Relaxed structures from a DFT study of an O vacancy near the interface of amorphous Al2O3 on amorphous In3GaZn2O8

They can include metastable forms and reference structures, such as a clean host or a free molecule. Learned potentials proposed many of the starting structures, and made any amorphous part.

A reaction's end (Al52Ga10H2In30O157Zn20), relaxed in r2SCAN:
271
Lattice="11 0 0 0 11 0 0 0 26.1985" pbc="T T T"
O 7.543 9.469 0.242
O 0.341 10.066 0.2
In 8.234 3.507 0.402
O 5.536 7.153 0.623
In 2.557 3.715 0.652
Zn 6.956 0.24 0.802
Zn 3.619 0.318 0.774
O 9.246 5.16 0.986
Ga 5.728 5.259 1.044
O 5.982 3.176 1.149
In 3.458 7.43 1.088
O 1.313 7.727 1.149
In 9.402 9.101 1.075
O 3.856 5.192 1.419
In 0.102 6.014 1.412
Zn 0.041 2.373 1.632
O 9.171 2.212 1.696
O 3.282 9.651 1.72
O 3.305 2.01 1.915
Zn 1.347 9.719 1.948
O 1.048 3.923 2.264
O 5.86 0.092 2.411
O 9.457 7.468 2.381
O 0.867 0.754 2.573
O 8.863 10.507 2.561
O 6.555 5.608 2.73
Zn 8.488 5.695 2.701
In 5.339 2.101 2.791
O 3.938 7.234 3.141
Zn 4.127 5.168 3.429
Ga 10.322 0.053 3.538
Ga 2.35 1.506 3.468
Zn 8.87 2.704 3.521
In 4.3 9.421 3.541
O 0.579 6.465 3.583
O 0.25 9.404 3.613
O 7.166 1.943 3.933
O 9.461 4.474 3.997
Ga 10.216 7.701 4.088
In 7.275 10.673 4.126
O 4.725 3.506 4.208
O 6.167 8.894 4.197
O 3.567 0.334 4.254
In 0.665 4.387 4.303
Zn 2.314 7.08 4.258
In 6.458 6.851 4.532
O 10.062 1.502 4.591
O 2.651 5.25 4.823
O 1.796 2.541 4.886
O 8.571 7.102 4.976
O 2.937 8.688 5.169
Zn 1.187 9.471 5.355
O 8.903 10.155 5.513
In 6.32 2.847 5.625
O 6.903 4.956 5.657
O 10.88 8.053 5.867
Zn 4.328 0.451 6.024
O 6.367 0.452 5.962
In 8.991 4.941 6.053
O 5.098 6.789 6.121
In 3.161 3.849 6.197
O 0.137 4.8 6.292
In 9.182 1.026 6.457
Zn 1.186 1.565 6.514
O 4.524 2.311 6.605
O 8.128 2.914 6.75
In 8.929 8.379 6.791
O 1.163 10.635 6.842
Zn 0.412 6.524 7.045
In 3.897 8.15 7.013
Zn 5.87 5.439 7.265
O 10.617 2.026 7.47
O 4.322 10.19 7.537
O 9.395 6.388 7.631
O 2.145 2.772 7.754
O 1.796 7.724 7.831
O 7.173 8.66 7.833
O 4.198 4.646 8.029
In 6.473 10.701 7.951
Ga 0.94 9.437 8.191
O 8.387 0.51 8.357
In 4.01 2.474 8.707
In 7.78 2.739 8.844
O 10.182 9.12 8.751
O 5.97 1.663 8.912
O 6.831 4.838 8.9
O 4.466 7.79 9.037
In 0.386 2.986 9.095
Zn 8.677 5.557 9.223
O 9.439 3.808 9.707
In 6.575 8.04 9.744
In 4.011 9.943 9.717
Zn 2.277 7.449 9.761
O 1.843 9.599 9.8
O 3.4 0.919 9.994
In 4.83 5.217 9.989
O 6.113 10.073 10.053
In 9.294 0.06 10.154
O 10.93 1.262 10.306
Ga 10.149 8.042 10.308
O 1.822 3.748 10.38
O 8.507 7.169 10.365
Zn 1.605 0.433 10.618
O 0.515 6.888 10.576
O 4.605 3.248 10.695
Zn 5.932 1.57 10.903
O 7.961 1.635 10.856
O 3.188 6.253 10.989
O 6.012 6.518 11.172
H 3.703 8.927 11.332
O 9.856 9.502 11.487
Ga 2.994 2.853 11.599
In 1.385 5.33 11.81
In 9.184 2.952 11.862
Zn 7.857 6.391 12.107
O 2.076 1.39 12.28
In 4.426 7.446 12.262
O 10.818 3.999 12.394
O 7.935 4.545 12.591
O 5.378 1.308 12.712
O 6.003 8.691 12.802
O 2.893 4.176 12.864
H 3.64 10.513 12.922
Zn 5.37 10.45 13.088
O 9.986 1.407 13.272
Ga 9.892 9.005 13.281
O 8.62 7.642 13.429
Ga 0.807 1.484 13.572
O 0.611 8.459 13.727
In 2.44 9.552 13.752
O 0.833 5.737 13.942
O 3.355 7.607 13.998
Al 10.919 4.275 14.112
Ga 5.915 2.123 14.244
O 5.683 3.96 14.269
Al 7.539 4.275 14.292
Zn 3.839 4.518 14.395
O 7.719 2.475 14.504
O 1.225 0.047 14.65
In 7.086 8.531 14.587
O 0.907 2.945 14.699
O 9.38 9.946 14.813
O 6.413 10.528 14.757
Al 0.727 7.137 14.915
O 9.418 4.57 14.996
In 9.133 1.087 15.208
O 7.262 5.772 15.353
O 10.18 7.307 15.825
O 2.971 9.406 15.814
O 4.022 5.814 15.91
Al 3.593 7.67 15.873
O 5.252 1.621 15.958
Al 8.953 6.021 15.959
O 5.576 7.729 15.961
O 1.877 6.891 16.199
O 2.994 3.562 16.268
Al 9.73 9.004 16.311
Al 1.748 10.591 16.324
Al 6.16 0.124 16.368
Al 1.192 2.68 16.446
Al 5.745 5.899 16.393
O 8.05 8.489 16.628
O 10.368 2.109 16.662
Al 2.346 5.22 16.706
O 7.854 0.424 16.84
O 2.023 1.212 16.927
Al 4.519 2.914 16.971
O 0.224 9.778 16.985
O 0.634 4.331 17.051
O 5.715 4.228 17.223
Al 9.761 3.607 17.413
O 5.459 9.889 17.416
O 8.874 5.196 17.523
Al 6.505 8.316 17.499
O 8.018 2.928 17.838
O 3.807 7.789 17.877
O 6.598 6.449 17.97
Al 7.244 4.503 18.115
Al 4.032 9.45 18.347
O 2.541 10.322 18.263
Al 7.907 1.28 18.379
O 4.181 2.095 18.474
O 2.522 5.34 18.459
Al 2.518 1.202 18.748
Al 0.791 9.671 18.72
O 1.409 2.621 18.905
Al 2.67 7 18.968
Al 1.083 4.412 19.109
O 6.438 0.66 19.161
O 10.167 3.535 19.2
O 1.292 8.044 19.178
O 6.791 8.593 19.253
O 10.115 9.136 19.319
O 9.298 0.952 19.416
O 0.007 5.799 19.451
O 0.728 0.248 19.621
Al 10.86 1.906 19.602
Al 7.18 6.863 19.699
O 7.472 4.793 19.872
Al 10.628 7.482 19.93
Al 5.05 1.605 19.98
Al 9.404 5.083 19.971
O 8.889 6.854 20.055
O 4.49 9.415 20.142
Al 6.342 10.049 20.288
Al 9.456 10.413 20.296
O 3.327 0.945 20.423
O 3.39 6.829 20.564
O 1.795 4.378 20.934
O 5.893 6.444 20.871
O 5.894 2.888 20.972
O 7.933 10.258 21.074
O 0.388 1.95 21.34
Al 6.108 4.689 21.32
Al 4.787 7.822 21.294
O 5.542 0.419 21.387
Al 0.907 0.234 21.523
Al 3.757 10.537 21.488
O 9.816 4.667 21.642
O 0.122 7.46 21.642
O 2.042 9.869 21.565
Al 2.914 5.55 21.671
O 10.363 10.445 21.788
O 6.125 8.835 21.97
Al 1.349 3.143 22.114
O 4.334 4.616 22.21
Al 6.484 1.723 22.305
Al 1.669 8.195 22.404
Al 0.087 5.784 22.544
O 3.591 8.306 22.592
O 8.146 2.314 22.69
Al 7.516 9.603 22.656
O 7.154 4.884 22.829
O 1.859 6.349 22.837
O 2.743 2.449 23.013
Al 8.794 4.121 22.986
O 3.957 10.943 23.301
O 0.617 4.087 23.361
O 1.004 0.456 23.462
Al 4.12 3.437 23.52
O 8.92 8.899 23.482
Al 10.385 9.992 23.466
O 7 0.103 23.57
O 5.563 2.42 23.687
O 9.772 5.893 23.777
Al 2.64 0.899 23.902
O 0.706 8.833 23.87
O 4.95 6.432 24.094
Al 6.502 5.763 24.242
Al 4.099 7.908 24.214
Al 8.521 1.515 24.258
Al 9.188 7.378 24.43
Al 5.386 10.799 24.351
O 9.801 0.325 24.585
O 9.317 3.361 24.603
O 5.344 9.096 24.822
O 7.5 7.109 24.859
Al 0.042 3.856 24.987
O 3.98 3.388 25.302
O 2.772 8.045 25.343
Al 0.517 0.608 25.36
O 2.337 0.636 25.577
O 7.434 1.782 25.647
Al 5.66 2.584 25.59
O 6.554 4.595 25.572
Al 0.983 8.41 25.625
O 5.167 0.764 25.825
O 10.225 7.773 25.792
Al 6.503 8.212 25.84
O 0.435 2.331 25.867
O 1.011 4.953 25.978

A reaction's end (Al52Ga10H2In30O157Zn20), relaxed in r2SCAN:
271
Lattice="11 0 0 0 11 0 0 0 26.1985" pbc="T T T"
O 7.541 9.464 0.24
O 0.363 10.134 0.198
In 8.291 3.517 0.305
In 2.53 3.773 0.585
O 5.58 7.124 0.596
Zn 6.918 0.216 0.845
Zn 3.565 0.391 0.772
Ga 5.731 5.234 1.04
O 9.256 5.199 0.966
O 5.952 3.186 1.143
In 3.508 7.472 1.091
In 9.405 9.172 1.096
O 1.359 7.787 1.184
O 3.848 5.231 1.393
In 0.101 6.091 1.411
Zn 0.032 2.517 1.565
O 9.17 2.277 1.691
O 3.278 9.717 1.718
O 3.276 2.095 1.887
Zn 1.343 9.768 1.954
O 1.034 4.034 2.266
O 9.398 7.539 2.412
O 5.832 0.13 2.454
O 0.845 0.864 2.523
O 8.82 10.59 2.552
O 6.526 5.635 2.745
Zn 8.451 5.754 2.651
In 5.298 2.149 2.798
O 3.971 7.3 3.151
Ga 2.307 1.621 3.437
Zn 4.092 5.221 3.385
Ga 10.312 0.186 3.453
Zn 8.838 2.802 3.496
In 4.291 9.525 3.544
O 0.533 6.572 3.601
O 0.202 9.514 3.606
O 7.138 2.035 3.911
O 9.416 4.568 3.993
Ga 10.151 7.789 4.113
O 3.55 0.461 4.215
O 4.683 3.577 4.2
Zn 2.288 7.185 4.207
O 6.137 8.98 4.247
In 7.26 10.757 4.153
In 0.617 4.487 4.302
In 6.387 6.922 4.531
O 10.012 1.571 4.576
O 2.622 5.361 4.782
O 1.754 2.633 4.871
O 8.502 7.188 5.018
O 2.899 8.776 5.146
Zn 1.136 9.556 5.352
In 6.32 2.947 5.613
O 8.809 10.228 5.592
O 6.83 5.051 5.687
O 10.807 8.17 5.885
Zn 4.312 0.62 5.969
O 6.351 0.609 5.959
In 8.934 5.072 6.04
In 3.152 3.968 6.132
O 5.12 6.944 6.227
O 0.07 4.907 6.29
In 9.166 1.122 6.454
Zn 1.214 1.645 6.529
O 4.508 2.464 6.607
O 8.147 3.028 6.739
In 8.831 8.465 6.837
O 1.24 10.703 6.855
Zn 0.352 6.632 7.045
In 3.828 8.263 7.028
Zn 5.851 5.54 7.33
O 4.327 10.314 7.41
O 10.648 1.952 7.546
O 2.088 2.999 7.677
O 9.342 6.503 7.652
O 1.743 7.829 7.838
In 6.446 10.836 7.941
O 7.145 8.81 8.011
O 4.156 4.824 8.094
Ga 0.902 9.54 8.211
O 8.342 0.638 8.359
In 3.956 2.694 8.681
In 7.763 2.841 8.838
O 10.151 9.26 8.806
O 5.909 1.808 8.89
O 6.8 4.893 8.945
In 0.362 3.123 9.06
Zn 8.614 5.671 9.243
O 4.297 8.14 9.179
In 3.895 10.248 9.502
O 3.114 1.13 9.736
O 9.429 3.922 9.671
Zn 2.233 7.565 9.777
O 1.813 9.719 9.841
In 6.482 8.274 9.947
In 9.28 0.128 10.127
In 4.798 5.289 10.087
O 5.943 10.319 10.094
O 1.796 3.886 10.349
Ga 10.09 8.124 10.343
O 10.809 1.456 10.397
O 8.435 7.276 10.391
Zn 1.463 0.553 10.616
O 0.466 6.98 10.585
O 4.555 3.301 10.733
Zn 5.941 1.742 10.886
O 7.94 1.705 10.85
O 3.146 6.382 11.004
O 5.917 6.631 11.202
O 9.804 9.578 11.526
Ga 2.9 2.977 11.601
H 3.895 0.294 11.689
In 9.262 2.95 11.824
In 1.347 5.434 11.845
H 3.855 10.552 11.812
Zn 7.795 6.389 12.082
In 4.263 7.737 12.243
O 2.086 1.444 12.251
O 10.884 3.967 12.408
O 7.971 4.552 12.56
O 6.092 8.779 12.573
O 5.44 1.37 12.716
O 2.846 4.25 12.886
Zn 5.869 10.582 12.877
O 10.003 1.421 13.306
Ga 9.845 9.002 13.309
O 8.564 7.636 13.426
In 2.368 9.401 13.461
Ga 0.838 1.464 13.592
O 0.52 8.368 13.783
O 0.789 5.727 13.958
Al 10.96 4.219 14.138
Zn 4.025 5.042 14.109
O 3.79 6.994 14.07
O 5.702 4.065 14.229
Ga 5.855 2.241 14.26
Al 7.589 4.282 14.27
O 7.682 2.483 14.521
O 1.348 10.944 14.487
In 6.987 8.395 14.563
O 6.412 10.398 14.732
O 0.91 2.881 14.765
O 9.405 9.964 14.832
O 9.433 4.524 14.986
Al 0.679 7.083 14.99
In 9.121 1.101 15.223
O 7.296 5.734 15.39
O 2.955 9.192 15.561
O 5.234 1.577 15.909
O 10.152 7.246 15.897
Al 3.642 7.509 15.87
Al 8.974 5.931 16.008
O 5.605 7.636 15.998
O 4.062 5.676 16.147
O 1.908 6.77 16.177
Al 1.804 10.438 16.169
Al 6.145 0.068 16.308
Al 9.714 8.969 16.297
O 2.935 3.433 16.42
Al 1.227 2.596 16.531
Al 5.786 5.79 16.462
O 8.039 8.487 16.617
O 10.372 2.025 16.722
Al 2.396 5.112 16.736
O 7.815 0.403 16.817
O 2.003 1.041 16.856
O 0.274 9.671 16.909
Al 4.507 2.848 16.974
O 0.59 4.27 17.102
O 5.777 4.098 17.263
O 5.468 9.843 17.395
Al 9.799 3.536 17.47
Al 6.53 8.27 17.5
O 8.887 5.105 17.563
O 8.068 2.838 17.913
O 3.827 7.737 17.876
O 6.632 6.376 18.005
Al 7.28 4.394 18.166
O 2.587 10.192 18.191
Al 7.916 1.183 18.387
O 4.197 1.935 18.437
Al 4.088 9.375 18.375
O 2.504 5.281 18.492
Al 0.821 9.583 18.642
Al 2.517 1.059 18.682
O 1.419 2.52 18.804
Al 2.691 6.941 18.957
Al 1.076 4.337 19.097
O 6.47 0.563 19.215
O 1.301 7.968 19.167
O 10.199 3.463 19.271
O 6.814 8.543 19.256
O 10.136 9.067 19.28
O 9.328 0.843 19.402
O 0.011 5.724 19.514
O 0.791 0.163 19.557
Al 10.887 1.809 19.55
Al 7.203 6.814 19.704
O 7.499 4.707 19.919
Al 10.652 7.422 19.935
Al 5.037 1.497 19.957
Al 9.416 5.027 20.034
O 8.902 6.802 20.082
O 4.527 9.343 20.164
Al 6.374 9.974 20.325
Al 9.468 10.313 20.291
O 3.332 0.828 20.404
O 3.425 6.778 20.551
O 5.866 2.819 20.936
O 1.831 4.281 20.896
O 5.917 6.384 20.87
O 7.965 10.186 21.115
O 0.433 1.872 21.289
Al 6.098 4.632 21.301
Al 4.813 7.752 21.305
O 5.54 0.34 21.429
Al 0.948 0.162 21.451
Al 3.769 10.441 21.516
Al 2.934 5.475 21.619
O 2.057 9.797 21.569
O 9.763 4.662 21.745
O 0.142 7.413 21.651
O 10.411 10.377 21.756
O 6.169 8.751 21.983
Al 1.375 3.068 22.088
O 4.351 4.556 22.189
Al 6.42 1.689 22.259
Al 1.694 8.137 22.409
Al 0.148 5.748 22.564
O 3.629 8.288 22.588
O 8.112 2.143 22.683
Al 7.565 9.493 22.684
O 7.144 4.773 22.815
O 1.927 6.305 22.797
Al 8.701 3.869 22.907
O 2.771 2.372 22.973
O 0.693 4.053 23.317
O 3.945 10.88 23.339
O 0.983 0.4 23.462
Al 4.122 3.384 23.501
O 9.005 8.861 23.5
Al 10.476 9.992 23.459
O 7.028 10.978 23.646
O 5.563 2.353 23.68
Al 2.62 0.854 23.893
O 0.75 8.787 23.886
O 10.135 5.941 24.004
O 5.017 6.413 24.047
Al 8.345 1.23 24.237
Al 6.556 5.72 24.22
Al 4.131 7.865 24.209
Al 5.372 10.746 24.386
Al 9.309 7.369 24.487
O 9.789 0.293 24.581
O 9.273 3.486 24.551
O 7.585 7.063 24.826
O 5.373 9.044 24.825
Al 10.962 4.107 24.903
O 3.994 3.396 25.275
Al 0.473 0.716 25.362
O 2.813 8.04 25.35
O 2.299 0.756 25.579
Al 5.655 2.575 25.598
O 6.569 4.567 25.561
O 7.424 1.752 25.656
Al 1.022 8.446 25.652
O 5.153 0.744 25.84
O 0.362 2.468 25.806
Al 6.561 8.166 25.813
O 10.256 7.835 25.889
O 1.038 5.052 25.97

A reaction's end (Al52Ga10H2In30O157Zn20), relaxed in r2SCAN:
271
Lattice="11 0 0 0 11 0 0 0 26.1985" pbc="T T T"
O 7.543 9.468 0.243
O 0.341 10.066 0.2
In 8.234 3.507 0.402
O 5.536 7.153 0.623
In 2.556 3.714 0.651
Zn 6.955 0.24 0.801
Zn 3.619 0.318 0.774
O 9.247 5.16 0.985
Ga 5.727 5.259 1.044
O 5.981 3.176 1.149
In 3.458 7.43 1.087
O 1.313 7.728 1.15
In 9.402 9.102 1.076
O 3.855 5.192 1.419
In 0.102 6.014 1.412
Zn 0.041 2.372 1.632
O 9.17 2.212 1.696
O 3.281 9.651 1.72
O 3.305 2.01 1.915
Zn 1.347 9.72 1.948
O 1.048 3.923 2.264
O 5.86 0.092 2.412
O 9.457 7.468 2.382
O 0.867 0.754 2.575
O 8.863 10.507 2.562
O 6.555 5.608 2.729
Zn 8.488 5.695 2.7
In 5.339 2.101 2.791
O 3.939 7.234 3.141
Zn 4.126 5.167 3.428
Ga 10.322 0.052 3.541
Ga 2.35 1.506 3.468
Zn 8.87 2.705 3.521
In 4.301 9.421 3.541
O 0.579 6.465 3.583
O 0.25 9.403 3.613
O 7.166 1.943 3.932
O 9.46 4.475 3.997
Ga 10.215 7.7 4.088
In 7.275 10.674 4.125
O 4.725 3.507 4.208
O 6.168 8.894 4.197
O 3.568 0.335 4.255
In 0.665 4.387 4.303
Zn 2.314 7.08 4.258
In 6.457 6.851 4.531
O 10.063 1.504 4.591
O 2.651 5.25 4.823
O 1.796 2.542 4.887
O 8.571 7.103 4.977
O 2.938 8.688 5.168
Zn 1.188 9.47 5.354
O 8.905 10.156 5.511
In 6.32 2.848 5.625
O 6.902 4.957 5.657
O 10.88 8.053 5.867
Zn 4.329 0.452 6.024
O 6.369 0.452 5.963
In 8.99 4.942 6.053
O 5.099 6.79 6.122
In 3.162 3.849 6.197
O 0.136 4.8 6.292
In 9.182 1.027 6.457
Zn 1.187 1.565 6.514
O 4.525 2.312 6.606
O 8.129 2.916 6.75
In 8.93 8.38 6.791
O 1.166 10.635 6.841
Zn 0.412 6.524 7.045
In 3.898 8.152 7.013
Zn 5.87 5.439 7.265
O 10.618 2.022 7.472
O 4.323 10.191 7.537
O 9.395 6.388 7.631
O 2.145 2.773 7.753
O 1.796 7.725 7.831
O 7.174 8.662 7.834
O 4.198 4.646 8.029
In 6.472 10.701 7.952
Ga 0.94 9.437 8.19
O 8.387 0.51 8.357
In 4.01 2.475 8.707
In 7.78 2.739 8.845
O 10.183 9.121 8.75
O 5.97 1.664 8.913
O 6.831 4.838 8.9
O 4.465 7.792 9.037
In 0.386 2.987 9.095
Zn 8.677 5.558 9.224
O 9.439 3.809 9.706
In 6.575 8.041 9.745
In 4.011 9.944 9.716
Zn 2.278 7.449 9.761
O 1.843 9.6 9.8
O 3.399 0.92 9.994
In 4.831 5.217 9.99
O 6.113 10.074 10.053
In 9.294 0.061 10.154
O 10.93 1.264 10.309
Ga 10.15 8.042 10.308
O 1.823 3.749 10.379
O 8.507 7.17 10.365
Zn 1.605 0.433 10.619
O 0.515 6.888 10.576
O 4.606 3.248 10.694
Zn 5.932 1.569 10.904
O 7.961 1.635 10.856
O 3.188 6.253 10.989
O 6.013 6.518 11.171
H 3.703 8.927 11.332
O 9.857 9.502 11.487
Ga 2.995 2.853 11.6
In 1.386 5.33 11.81
In 9.185 2.951 11.862
Zn 7.857 6.391 12.107
O 2.076 1.39 12.281
In 4.426 7.446 12.263
O 10.819 3.999 12.393
O 7.935 4.545 12.59
O 5.377 1.308 12.712
O 6.003 8.692 12.802
O 2.894 4.177 12.864
H 3.639 10.514 12.921
Zn 5.368 10.45 13.088
O 9.986 1.407 13.272
Ga 9.892 9.005 13.281
O 8.62 7.642 13.429
Ga 0.807 1.484 13.572
O 0.611 8.459 13.727
In 2.44 9.552 13.752
O 0.833 5.737 13.942
O 3.355 7.607 13.998
Al 10.92 4.275 14.112
Ga 5.915 2.123 14.243
O 5.683 3.96 14.267
Al 7.539 4.275 14.291
Zn 3.839 4.517 14.396
O 7.718 2.475 14.503
O 1.225 0.046 14.65
In 7.086 8.532 14.587
O 0.907 2.945 14.699
O 9.381 9.947 14.813
O 6.412 10.529 14.756
Al 0.727 7.137 14.915
O 9.418 4.571 14.995
In 9.133 1.088 15.208
O 7.262 5.772 15.352
O 10.18 7.307 15.825
O 2.971 9.406 15.814
O 4.022 5.814 15.91
Al 3.593 7.67 15.873
O 5.252 1.621 15.958
Al 8.952 6.021 15.958
O 5.576 7.729 15.961
O 1.877 6.891 16.199
O 2.994 3.562 16.268
Al 9.73 9.003 16.311
Al 1.748 10.591 16.324
Al 6.16 0.125 16.368
Al 1.192 2.68 16.446
Al 5.745 5.899 16.393
O 8.05 8.489 16.627
O 10.368 2.109 16.662
Al 2.346 5.22 16.706
O 7.854 0.424 16.839
O 2.023 1.212 16.926
Al 4.519 2.915 16.971
O 0.224 9.778 16.985
O 0.634 4.331 17.051
O 5.715 4.228 17.223
Al 9.761 3.607 17.413
O 5.459 9.889 17.415
O 8.874 5.196 17.523
Al 6.504 8.316 17.499
O 8.018 2.928 17.838
O 3.807 7.788 17.877
O 6.598 6.449 17.969
Al 7.244 4.503 18.115
Al 4.032 9.449 18.347
O 2.54 10.322 18.263
Al 7.907 1.28 18.379
O 4.181 2.095 18.474
O 2.522 5.34 18.459
Al 2.518 1.202 18.748
Al 0.791 9.671 18.72
O 1.408 2.621 18.905
Al 2.67 7 18.968
Al 1.083 4.412 19.108
O 6.438 0.66 19.161
O 10.166 3.535 19.2
O 1.292 8.044 19.178
O 6.792 8.593 19.252
O 10.115 9.136 19.319
O 9.298 0.951 19.416
O 0.007 5.798 19.451
O 0.727 0.248 19.622
Al 10.86 1.906 19.602
Al 7.18 6.863 19.698
O 7.472 4.793 19.872
Al 10.628 7.481 19.93
Al 5.05 1.605 19.981
Al 9.404 5.083 19.972
O 8.889 6.853 20.055
O 4.49 9.415 20.142
Al 6.342 10.049 20.288
Al 9.456 10.412 20.296
O 3.327 0.945 20.423
O 3.39 6.829 20.564
O 1.795 4.378 20.934
O 5.893 6.444 20.871
O 5.894 2.888 20.973
O 7.933 10.258 21.074
O 0.388 1.949 21.34
Al 6.108 4.689 21.32
Al 4.787 7.822 21.293
O 5.542 0.419 21.387
Al 0.907 0.233 21.523
Al 3.757 10.536 21.488
O 9.816 4.667 21.643
O 0.122 7.46 21.642
O 2.042 9.869 21.565
Al 2.914 5.55 21.671
O 10.363 10.445 21.788
O 6.125 8.834 21.97
Al 1.349 3.142 22.114
O 4.334 4.616 22.21
Al 6.484 1.722 22.305
Al 1.669 8.195 22.404
Al 0.088 5.784 22.544
O 3.592 8.306 22.592
O 8.146 2.313 22.69
Al 7.516 9.603 22.656
O 7.154 4.884 22.829
O 1.86 6.349 22.837
O 2.743 2.449 23.013
Al 8.794 4.12 22.985
O 3.957 10.943 23.301
O 0.618 4.087 23.361
O 1.004 0.456 23.462
Al 4.121 3.437 23.519
O 8.92 8.899 23.483
Al 10.385 9.992 23.466
O 7 0.102 23.57
O 5.563 2.42 23.686
O 9.774 5.893 23.779
Al 2.64 0.899 23.902
O 0.706 8.833 23.87
O 4.95 6.431 24.094
Al 6.502 5.763 24.242
Al 4.099 7.908 24.214
Al 8.522 1.515 24.258
Al 9.189 7.379 24.431
Al 5.386 10.798 24.35
O 9.801 0.325 24.585
O 9.317 3.361 24.603
O 5.344 9.095 24.822
O 7.5 7.108 24.86
Al 0.041 3.857 24.987
O 3.98 3.388 25.302
O 2.773 8.045 25.343
Al 0.517 0.609 25.36
O 2.337 0.638 25.577
O 7.434 1.782 25.647
Al 5.66 2.584 25.589
O 6.554 4.595 25.572
Al 0.983 8.411 25.625
O 5.167 0.764 25.825
O 10.225 7.774 25.793
Al 6.503 8.212 25.84
O 0.434 2.332 25.867
O 1.011 4.954 25.978
